Relaxed structures from a DFT study of Rh on Ni's site in Ni (Fm-3m)

They can include metastable forms and reference structures, such as a clean host or a free molecule. Learned potentials proposed many of the starting structures, and made any amorphous part.

A periodic cell (Ni107Rh, net moment 74.7 μB), relaxed in RPBE:
108
Lattice="0 -10.6589 0 -10.6589 0 0 0 0 -10.6589" pbc="T T T"
Ni -7.103 -8.883 -8.887
Ni -3.563 -8.882 -8.887
Rh -0.004 -8.883 -8.888
Ni -8.865 -7.084 -8.888
Ni -5.333 -7.105 -8.888
Ni -1.803 -7.083 -8.887
Ni -7.102 -5.321 -8.887
Ni -3.566 -5.321 -8.888
Ni -0.004 -5.323 -8.888
Ni -8.885 -3.553 -8.888
Ni -5.334 -3.553 -8.889
Ni -1.783 -3.553 -8.889
Ni -7.101 -1.785 -8.889
Ni -3.565 -1.786 -8.888
Ni -0.004 -1.783 -8.888
Ni -8.865 -0.023 -8.888
Ni -5.332 -0.002 -8.888
Ni -1.803 -0.024 -8.887
Ni -8.864 -8.884 -7.09
Ni -5.332 -8.882 -7.111
Ni -1.803 -8.883 -7.089
Ni -7.104 -7.102 -7.109
Ni -3.562 -7.103 -7.108
Ni -0.005 -7.083 -7.089
Ni -8.883 -5.324 -7.109
Ni -5.334 -5.328 -7.11
Ni -1.784 -5.324 -7.108
Ni -7.109 -3.553 -7.111
Ni -3.559 -3.554 -7.11
Ni -0.004 -3.553 -7.11
Ni -8.883 -1.782 -7.109
Ni -5.334 -1.779 -7.11
Ni -1.784 -1.782 -7.109
Ni -7.104 -0.003 -7.108
Ni -3.562 -0.004 -7.108
Ni -0.004 -0.023 -7.09
Ni -7.101 -8.883 -5.326
Ni -3.565 -8.883 -5.327
Ni -0.004 -8.883 -5.328
Ni -8.883 -7.102 -5.329
Ni -5.334 -7.105 -5.334
Ni -1.784 -7.102 -5.33
Ni -7.108 -5.327 -5.333
Ni -3.56 -5.327 -5.333
Ni -0.004 -5.321 -5.326
Ni -8.884 -3.552 -5.334
Ni -5.334 -3.553 -5.334
Ni -1.783 -3.554 -5.333
Ni -7.108 -1.779 -5.334
Ni -3.56 -1.779 -5.333
Ni -0.003 -1.786 -5.326
Ni -8.882 -0.004 -5.33
Ni -5.333 -0.002 -5.334
Ni -1.784 -0.003 -5.329
Ni -8.884 -8.882 -3.559
Ni -5.334 -8.882 -3.559
Ni -1.782 -8.882 -3.559
Ni -7.108 -7.104 -3.559
Ni -3.559 -7.104 -3.559
Ni -0.003 -7.104 -3.559
Ni -8.885 -5.328 -3.559
Ni -5.334 -5.329 -3.559
Ni -1.783 -5.328 -3.559
Ni -7.109 -3.553 -3.559
Ni -3.559 -3.553 -3.559
Ni -0.004 -3.553 -3.559
Ni -8.884 -1.778 -3.558
Ni -5.334 -1.778 -3.559
Ni -1.782 -1.778 -3.558
Ni -7.108 -0.002 -3.559
Ni -3.559 -0.002 -3.559
Ni -0.004 -0.002 -3.558
Ni -7.101 -8.882 -1.791
Ni -3.565 -8.882 -1.791
Ni -0.004 -8.882 -1.788
Ni -8.882 -7.103 -1.786
Ni -5.333 -7.104 -1.783
Ni -1.784 -7.103 -1.788
Ni -7.108 -5.328 -1.784
Ni -3.559 -5.328 -1.785
Ni -0.004 -5.321 -1.791
Ni -8.885 -3.554 -1.784
Ni -5.334 -3.553 -1.784
Ni -1.782 -3.553 -1.784
Ni -7.108 -1.779 -1.785
Ni -3.559 -1.779 -1.785
Ni -0.004 -1.785 -1.791
Ni -8.883 -0.004 -1.787
Ni -5.333 -0.001 -1.784
Ni -1.784 -0.004 -1.788
Ni -8.864 -8.882 -0.027
Ni -5.333 -8.883 -0.007
Ni -1.802 -8.882 -0.029
Ni -7.105 -7.103 -0.009
Ni -3.562 -7.103 -0.01
Ni -0.003 -7.084 -0.028
Ni -8.883 -5.324 -0.009
Ni -5.334 -5.328 -0.008
Ni -1.784 -5.324 -0.01
Ni -7.108 -3.554 -0.008
Ni -3.559 -3.554 -0.008
Ni -0.004 -3.554 -0.008
Ni -8.883 -1.782 -0.009
Ni -5.333 -1.778 -0.008
Ni -1.784 -1.782 -0.011
Ni -7.105 -0.004 -0.01
Ni -3.562 -0.004 -0.01
Ni -0.003 -0.024 -0.028

A periodic cell (Ni107Rh, net moment 71.1 μB), relaxed in RPBE:
108
Lattice="0 -10.6589 0 -10.6589 0 0 0 0 -10.6589" pbc="T T T"
Ni -7.099 -8.882 -8.882
Ni -3.56 -8.882 -8.882
Rh 0 -8.882 -8.882
Ni -8.86 -7.084 -8.882
Ni -5.329 -7.104 -8.882
Ni -1.799 -7.084 -8.882
Ni -7.097 -5.321 -8.882
Ni -3.561 -5.321 -8.882
Ni 0 -5.323 -8.882
Ni -8.881 -3.553 -8.882
Ni -5.329 -3.553 -8.882
Ni -1.778 -3.553 -8.882
Ni -7.097 -1.785 -8.882
Ni -3.561 -1.785 -8.882
Ni 0 -1.783 -8.882
Ni -8.86 -0.022 -8.882
Ni -5.329 -0.002 -8.882
Ni -1.799 -0.022 -8.882
Ni -8.86 -8.882 -7.084
Ni -5.329 -8.882 -7.104
Ni -1.799 -8.882 -7.084
Ni -7.101 -7.103 -7.103
Ni -3.558 -7.103 -7.103
Ni 0 -7.084 -7.084
Ni -8.879 -5.324 -7.103
Ni -5.329 -5.328 -7.104
Ni -1.78 -5.324 -7.103
Ni -7.104 -3.553 -7.104
Ni -3.555 -3.553 -7.104
Ni 0 -3.553 -7.104
Ni -8.879 -1.782 -7.103
Ni -5.329 -1.778 -7.104
Ni -1.78 -1.782 -7.103
Ni -7.101 -0.003 -7.103
Ni -3.558 -0.003 -7.103
Ni 0 -0.022 -7.084
Ni -7.097 -8.882 -5.321
Ni -3.561 -8.882 -5.321
Ni 0 -8.882 -5.323
Ni -8.879 -7.103 -5.324
Ni -5.329 -7.104 -5.328
Ni -1.78 -7.103 -5.324
Ni -7.104 -5.327 -5.327
Ni -3.555 -5.327 -5.327
Ni 0 -5.321 -5.321
Ni -8.881 -3.553 -5.328
Ni -5.329 -3.553 -5.328
Ni -1.778 -3.553 -5.328
Ni -7.104 -1.779 -5.327
Ni -3.555 -1.779 -5.327
Ni 0 -1.785 -5.321
Ni -8.879 -0.003 -5.324
Ni -5.329 -0.002 -5.328
Ni -1.78 -0.003 -5.324
Ni -8.881 -8.882 -3.553
Ni -5.329 -8.882 -3.553
Ni -1.778 -8.882 -3.553
Ni -7.104 -7.104 -3.553
Ni -3.555 -7.104 -3.553
Ni 0 -7.104 -3.553
Ni -8.881 -5.328 -3.553
Ni -5.329 -5.328 -3.553
Ni -1.778 -5.328 -3.553
Ni -7.105 -3.553 -3.553
Ni -3.554 -3.553 -3.553
Ni 0 -3.553 -3.553
Ni -8.881 -1.778 -3.553
Ni -5.329 -1.778 -3.553
Ni -1.778 -1.778 -3.553
Ni -7.104 -0.002 -3.553
Ni -3.555 -0.002 -3.553
Ni 0 -0.002 -3.553
Ni -7.097 -8.882 -1.785
Ni -3.561 -8.882 -1.785
Ni 0 -8.882 -1.783
Ni -8.879 -7.103 -1.782
Ni -5.329 -7.104 -1.778
Ni -1.78 -7.103 -1.782
Ni -7.104 -5.327 -1.779
Ni -3.555 -5.327 -1.779
Ni 0 -5.321 -1.785
Ni -8.881 -3.553 -1.778
Ni -5.329 -3.553 -1.778
Ni -1.778 -3.553 -1.778
Ni -7.104 -1.779 -1.779
Ni -3.555 -1.779 -1.779
Ni 0 -1.785 -1.785
Ni -8.879 -0.003 -1.782
Ni -5.329 -0.002 -1.778
Ni -1.78 -0.003 -1.782
Ni -8.86 -8.882 -0.022
Ni -5.329 -8.882 -0.002
Ni -1.799 -8.882 -0.022
Ni -7.101 -7.103 -0.003
Ni -3.558 -7.103 -0.003
Ni 0 -7.084 -0.022
Ni -8.879 -5.324 -0.003
Ni -5.329 -5.328 -0.002
Ni -1.78 -5.324 -0.003
Ni -7.104 -3.553 -0.002
Ni -3.555 -3.553 -0.002
Ni 0 -3.553 -0.002
Ni -8.879 -1.782 -0.003
Ni -5.329 -1.778 -0.002
Ni -1.78 -1.782 -0.003
Ni -7.101 -0.003 -0.003
Ni -3.558 -0.003 -0.003
Ni 0 -0.022 -0.022

A periodic cell (Ni107Rh, net moment 67.7 μB), relaxed in PBEsol:
108
Lattice="0 -10.388 0 -10.388 0 0 0 0 -10.388" pbc="T T T"
Ni -6.919 -8.657 -8.657
Ni -3.469 -8.657 -8.657
Rh 0 -8.657 -8.657
Ni -8.633 -6.902 -8.657
Ni -5.194 -6.923 -8.657
Ni -1.755 -6.902 -8.657
Ni -6.917 -5.186 -8.657
Ni -3.471 -5.186 -8.657
Ni 0 -5.187 -8.657
Ni -8.655 -3.463 -8.657
Ni -5.194 -3.463 -8.657
Ni -1.733 -3.463 -8.657
Ni -6.917 -1.74 -8.657
Ni -3.471 -1.74 -8.657
Ni 0 -1.738 -8.657
Ni -8.633 -0.024 -8.657
Ni -5.194 -0.002 -8.657
Ni -1.755 -0.024 -8.657
Ni -8.633 -8.657 -6.902
Ni -5.194 -8.657 -6.923
Ni -1.755 -8.657 -6.902
Ni -6.919 -6.922 -6.922
Ni -3.469 -6.922 -6.922
Ni 0 -6.902 -6.902
Ni -8.653 -5.188 -6.922
Ni -5.194 -5.192 -6.924
Ni -1.735 -5.188 -6.922
Ni -6.923 -3.463 -6.924
Ni -3.465 -3.463 -6.924
Ni 0 -3.463 -6.923
Ni -8.653 -1.737 -6.922
Ni -5.194 -1.733 -6.924
Ni -1.735 -1.737 -6.922
Ni -6.919 -0.004 -6.922
Ni -3.469 -0.004 -6.922
Ni 0 -0.024 -6.902
Ni -6.917 -8.657 -5.186
Ni -3.471 -8.657 -5.186
Ni 0 -8.657 -5.187
Ni -8.653 -6.922 -5.188
Ni -5.194 -6.924 -5.192
Ni -1.735 -6.922 -5.188
Ni -6.923 -5.192 -5.192
Ni -3.465 -5.192 -5.192
Ni 0 -5.186 -5.186
Ni -8.655 -3.463 -5.192
Ni -5.194 -3.463 -5.193
Ni -1.733 -3.463 -5.192
Ni -6.923 -1.734 -5.192
Ni -3.465 -1.734 -5.192
Ni 0 -1.74 -5.186
Ni -8.653 -0.004 -5.188
Ni -5.194 -0.002 -5.192
Ni -1.735 -0.004 -5.188
Ni -8.655 -8.657 -3.463
Ni -5.194 -8.657 -3.463
Ni -1.733 -8.657 -3.463
Ni -6.923 -6.924 -3.463
Ni -3.465 -6.924 -3.463
Ni 0 -6.923 -3.463
Ni -8.655 -5.192 -3.463
Ni -5.194 -5.193 -3.463
Ni -1.733 -5.192 -3.463
Ni -6.924 -3.463 -3.463
Ni -3.464 -3.463 -3.463
Ni 0 -3.463 -3.463
Ni -8.655 -1.733 -3.463
Ni -5.194 -1.733 -3.463
Ni -1.733 -1.733 -3.463
Ni -6.923 -0.002 -3.463
Ni -3.465 -0.002 -3.463
Ni 0 -0.002 -3.463
Ni -6.917 -8.657 -1.74
Ni -3.471 -8.657 -1.74
Ni 0 -8.657 -1.738
Ni -8.653 -6.922 -1.737
Ni -5.194 -6.924 -1.733
Ni -1.735 -6.922 -1.737
Ni -6.923 -5.192 -1.734
Ni -3.465 -5.192 -1.734
Ni 0 -5.186 -1.74
Ni -8.655 -3.463 -1.733
Ni -5.194 -3.463 -1.733
Ni -1.733 -3.463 -1.733
Ni -6.923 -1.734 -1.734
Ni -3.465 -1.734 -1.734
Ni 0 -1.74 -1.74
Ni -8.653 -0.004 -1.737
Ni -5.194 -0.002 -1.733
Ni -1.735 -0.004 -1.737
Ni -8.633 -8.657 -0.024
Ni -5.194 -8.657 -0.002
Ni -1.755 -8.657 -0.024
Ni -6.919 -6.922 -0.004
Ni -3.469 -6.922 -0.004
Ni 0 -6.902 -0.024
Ni -8.653 -5.188 -0.004
Ni -5.194 -5.192 -0.002
Ni -1.735 -5.188 -0.004
Ni -6.923 -3.463 -0.002
Ni -3.465 -3.463 -0.002
Ni 0 -3.463 -0.002
Ni -8.653 -1.737 -0.004
Ni -5.194 -1.733 -0.002
Ni -1.735 -1.737 -0.004
Ni -6.919 -0.004 -0.004
Ni -3.469 -0.004 -0.004
Ni 0 -0.024 -0.024
